Relaxed structures from a DFT study of the gas-phase abstraction Zn(C2H5)2 + H → Zn(C2H4)(C2H5) + H2

They can include metastable forms and fragments. Learned potentials proposed many of the starting structures.

The reactants' complex (4 C, 11 H and 1 Zn atoms, doublet), relaxed in ωB97X-D3(BJ):
16
pbc="F F F"
Zn 0.694 1.191 1.006
C -1.615 0.128 0.632
H -1.684 0.314 -0.445
H -2.143 0.828 1.289
C -1.296 -1.243 1.127
H -0.516 -1.729 0.519
H -0.971 -1.232 2.179
H -2.191 -1.895 1.073
C 1.295 1.111 -0.865
H 2.331 1.495 -0.898
H 0.697 1.836 -1.449
C 1.236 -0.266 -1.54
H 1.839 -1.017 -1
H 1.612 -0.241 -2.578
H 0.206 -0.659 -1.588
H 0.506 1.377 2.537
